Relaxed surfaces of Ge15Cu3O26 (Pm)

Miller indices refer to the conventional cell with roughly a = 4.4 Å, b = 2.9 Å, c = 35.5 Å, beta = 86.9°. A slab's termination, or an adsorbate's site, needn't be the most stable one. Unless it was free, the lattice is the bulk crystal's, which may come from another functional.

A (001) slab (3 Cu, 15 Ge and 26 O atoms), relaxed in PBEsol with the first 34 atoms held:
44
Lattice="2.8966 0 0 0 4.4158 0 0 0 47.2597" pbc="T T F"
Ge 0 4.409 11.317
O 1.448 3.481 12.1
O 0 1.328 12.683
Ge 1.448 2.195 13.572
O 0 3.088 14.374
O 1.448 0.86 14.909
Ge 0 0.001 15.789
O 1.448 3.54 16.609
O 0 1.344 17.132
Ge 1.448 2.201 18.006
O 0 3.073 18.836
O 1.448 0.856 19.355
Ge 0 4.413 20.222
O 1.448 3.545 21.061
O 0 1.343 21.576
Ge 1.448 2.203 22.437
O 0 3.067 23.284
O 1.448 0.857 23.796
Ge 0 4.411 24.651
O 1.448 3.549 25.504
O 0 1.34 26.016
Ge 1.448 2.204 26.865
O 0 3.063 27.724
O 1.448 0.859 28.237
Ge 0 4.409 29.08
O 1.448 3.551 29.944
O 0 1.336 30.458
Ge 1.448 2.205 31.295
O 0 3.061 32.165
O 1.448 0.863 32.682
Ge 0 4.407 33.51
O 1.448 3.552 34.388
O 0 1.33 34.908
Ge 1.448 2.207 35.726
Ge 0 3.243 6.952
Cu 1.448 0.993 7.135
Cu 1.448 2.712 8.963
Cu 0 0.49 9.074
O 0 3.083 36.566
O 1.448 0.888 37.122
Ge 0 4.405 37.945
O 1.448 3.501 38.764
O 0 1.22 39.423
Ge 1.448 2.2 40.207
